Relaxed surfaces of Mg2SnSiAs4 (I-4)

Miller indices refer to the conventional cell with roughly a = 6.0 Å, c = 11.5 Å. A slab's termination, or an adsorbate's site, needn't be the most stable one. Unless it was free, the lattice is the bulk crystal's, which may come from another functional.

A (100) slab (16 As, 8 Mg, 4 Si and 4 Sn atoms), relaxed in r2SCAN+rVV10:
32
Lattice="5.98 0 0 0 11.2885 0 0 0 26.0651" pbc="T T F"
As 1.797 3.378 7.08
As 3.904 1.929 7.178
Sn 2.579 11.16 8.337
Si 5.962 2.682 8.61
Mg 2.694 5.199 8.668
Mg 0.516 9.283 9.12
As 4.707 4.24 9.89
As 1.195 1.308 10.078
As 1.704 7.168 10.081
As 4.241 9.99 10.118
Mg 2.949 2.777 11.365
Si 3.072 8.505 11.496
Sn 0.053 5.716 11.559
Mg 5.83 11.245 11.756
As 4.468 7.272 12.908
As 1.59 9.713 12.946
As 1.4 4.069 13.119
As 4.503 1.628 13.157
Mg 3.14 5.601 14.309
Sn 2.937 0.072 14.506
Si 5.898 2.861 14.569
Mg 0.041 8.421 14.701
As 4.73 4.346 15.947
As 1.286 1.524 15.984
As 1.795 6.952 15.987
As 4.263 9.884 16.175
Mg 2.474 3.639 16.945
Mg 0.296 10.844 17.397
Si 3.008 8.326 17.455
Sn 0.411 5.516 17.728
As 5.066 7.573 18.887
As 1.193 9.022 18.985
